Relaxed point defects in Cd2Ge2As3P (C2)

Each is one defect in a periodic cell, named by the atoms that it adds and removes. Nearby atoms may have rearranged, and its site needn't be the most stable one. Unless it was free, the lattice is the bulk crystal's, which may come from another functional.

Fe in place of one Cd atom (As18Cd11FeGe12P6, charge +2, atomic moments summing to 2.5 μB), relaxed in HSE06:
48
Lattice="-3.5676 8.8811 -5.2092 3.5676 8.8811 5.2092 5.4028 0 -10.4432" pbc="T T T"
As 3.014 4.504 -11.886
As 2.898 10.367 -11.846
Fe 0.992 8.883 -11.175
As 5.399 13.587 -10.419
Cd 3.503 5.936 -9.749
Cd 3.531 11.822 -9.749
As 1.474 7.548 -9.109
Ge 5.973 8.949 -8.461
Ge 5.904 3.037 -8.445
Ge 5.909 14.911 -8.445
P 4.073 10.188 -7.853
P 4.023 4.302 -7.843
P 4.074 16.2 -7.711
Ge 2.174 3.022 -7.211
Ge 2.189 8.946 -7.24
Ge 2.174 14.911 -7.194
As 0.321 4.521 -6.676
As 0.334 10.421 -6.68
As 6.6 7.476 -6.632
Cd 4.578 5.926 -5.951
Cd 4.564 11.838 -5.972
Cd -1.672 8.878 -5.922
As 2.817 1.678 -5.253
As 2.692 7.649 -5.239
As 2.676 13.57 -5.229
Cd 0.818 5.923 -4.514
Cd 7.104 8.892 -4.465
Cd 0.8 11.817 -4.511
As 5.119 4.532 -3.79
As -1.184 7.469 -3.751
As 5.06 10.428 -3.804
Ge 3.268 3.036 -3.271
Ge 3.186 8.969 -3.258
Ge 3.233 14.895 -3.279
P 1.361 4.266 -2.647
P 1.304 10.212 -2.588
P 1.363 16.138 -2.611
Ge -0.508 3.031 -1.977
Ge -0.51 14.896 -1.963
Ge -0.561 8.945 -1.933
As 3.849 7.47 -1.456
Cd 1.891 5.855 -0.733
Cd 1.884 11.856 -0.721
As 0.009 1.725 0.014
As 0.022 7.623 0.022
Cd 4.446 8.878 0.677
As 2.427 10.43 1.423
As 2.379 4.505 1.474

Fe in place of one Cd atom (As18Cd11FeGe12P6, charge -2, atomic moments summing to 2.3 μB), loosely relaxed in HSE06:
48
Lattice="-3.5676 8.8811 -5.2092 3.5676 8.8811 5.2092 5.4028 0 -10.4432" pbc="T T T"
As 2.983 4.523 -11.898
As 2.848 10.295 -11.827
Fe 1.046 8.816 -11.19
As 5.374 13.588 -10.436
Cd 3.468 11.82 -9.774
Cd 3.471 5.962 -9.726
As 1.462 7.564 -9.15
Ge 5.938 8.977 -8.466
Ge 5.892 14.939 -8.465
Ge 5.917 3.011 -8.411
P 4.027 4.269 -7.856
P 4.047 10.207 -7.847
P 4.115 16.248 -7.709
Ge 2.163 8.943 -7.256
Ge 2.225 14.926 -7.22
Ge 2.204 2.972 -7.148
As 0.358 4.494 -6.67
As 6.579 7.48 -6.65
As 0.327 10.434 -6.689
Cd 4.579 5.895 -5.936
Cd -1.669 8.888 -5.923
Cd 4.543 11.864 -5.947
As 2.913 1.535 -5.309
As 2.692 7.648 -5.241
As 2.684 13.607 -5.214
Cd 0.812 5.915 -4.495
Cd 7.111 8.893 -4.463
Cd 0.825 11.838 -4.51
As 5.066 4.496 -3.756
As 5.083 10.433 -3.797
As -1.173 7.477 -3.749
Ge 3.21 2.984 -3.331
Ge 3.23 8.964 -3.251
Ge 3.26 14.918 -3.245
P 1.352 4.259 -2.611
P 1.358 10.212 -2.593
P 1.348 16.132 -2.619
Ge -0.538 3.074 -1.964
Ge -0.527 14.905 -1.979
Ge -0.556 9.008 -1.949
As 3.877 7.452 -1.456
Cd 1.89 5.894 -0.716
Cd 1.891 11.883 -0.702
As 0.008 1.748 0.006
As 0.015 7.645 0.005
Cd 4.454 8.909 0.669
As 2.415 10.43 1.445
As 2.373 4.483 1.466

Fe in place of one Cd atom (As18Cd11FeGe12P6, charge -4), relaxed in HSE06:
48
Lattice="-3.5676 8.8811 -5.2092 3.5676 8.8811 5.2092 5.4028 0 -10.4432" pbc="T T T"
As 3.029 4.564 -11.877
As 2.694 10.256 -11.67
Fe 1.038 8.883 -11.118
As 5.396 13.604 -10.45
As 5.414 7.661 -10.413
Cd 3.467 11.893 -9.763
Cd 3.509 5.922 -9.644
As 1.523 7.629 -9.357
Ge 5.949 2.951 -8.352
Ge 5.921 8.99 -8.442
Ge 5.82 15.008 -8.417
P 4.042 4.197 -7.802
P 4.054 10.252 -7.819
P 4.193 16.51 -7.526
Ge 2.165 8.934 -7.334
Ge 2.318 15.062 -7.21
Ge 2.232 2.884 -7.063
As 0.415 4.5 -6.668
As 6.553 7.449 -6.654
As 0.344 10.438 -6.71
Cd 4.546 5.858 -5.89
Cd -1.642 8.89 -5.896
Cd 4.582 11.924 -5.909
As 2.955 1.32 -5.264
As 2.668 7.661 -5.27
As 2.718 13.689 -5.208
Cd 0.779 5.925 -4.473
Cd 7.128 8.857 -4.462
Cd 0.879 11.877 -4.541
As 5.106 10.439 -3.787
As 5.071 4.54 -3.679
As -1.196 7.5 -3.687
Ge 3.222 2.966 -3.39
Ge 3.228 8.986 -3.278
Ge 3.332 14.992 -3.233
P 1.369 4.239 -2.615
P 1.348 10.215 -2.615
P 1.345 16.135 -2.595
Ge -0.528 14.888 -1.999
Ge -0.531 3.079 -1.944
Ge -0.627 9.065 -1.889
As 3.866 7.476 -1.469
Cd 1.915 11.909 -0.758
Cd 1.887 5.91 -0.732
As 0.018 1.738 0.02
Cd 4.366 8.883 0.709
As 2.371 4.473 1.439
As 2.374 10.468 1.444

Fe in place of one Cd atom (As18Cd11FeGe12P6, charge -3, atomic moments summing to 1.8 μB), loosely relaxed in HSE06:
48
Lattice="-3.5676 8.8811 -5.2092 3.5676 8.8811 5.2092 5.4028 0 -10.4432" pbc="T T T"
As 3.026 4.532 -11.889
As 2.848 10.294 -11.838
Fe 1.027 8.895 -11.137
As 5.408 7.661 -10.424
Cd 3.492 11.829 -9.81
Cd 3.501 5.922 -9.696
As 1.525 7.577 -9.196
Ge 5.836 14.956 -8.454
Ge 5.945 2.99 -8.428
Ge 5.936 8.974 -8.445
P 4.064 4.229 -7.829
P 4.063 10.237 -7.842
P 4.097 16.348 -7.617
Ge 2.186 8.952 -7.287
Ge 2.24 14.976 -7.213
Ge 2.226 2.948 -7.125
As 0.407 4.512 -6.706
As 0.337 10.421 -6.688
As 6.59 7.455 -6.647
Cd 4.585 5.88 -5.924
Cd -1.644 8.852 -5.903
Cd 4.568 11.908 -5.939
As 2.695 7.657 -5.269
As 2.858 1.51 -5.248
As 2.694 13.648 -5.218
Cd 0.784 5.932 -4.517
Cd 7.122 8.871 -4.457
Cd 0.855 11.855 -4.523
As 5.113 10.446 -3.808
As 5.088 4.495 -3.745
As -1.188 7.469 -3.7
Ge 3.222 2.992 -3.323
Ge 3.242 8.989 -3.29
Ge 3.275 14.972 -3.251
P 1.35 4.252 -2.645
P 1.397 10.234 -2.61
P 1.314 16.14 -2.621
Ge -0.529 3.056 -1.952
Ge -0.532 14.858 -2.024
Ge -0.538 9.024 -1.95
As 3.859 7.469 -1.495
Cd 1.868 5.918 -0.772
Cd 1.935 11.906 -0.742
As -0.011 13.556 -0.057
As 0.03 1.71 0.005
Cd 4.383 8.885 0.672
As 2.36 4.483 1.383
As 2.384 10.449 1.437
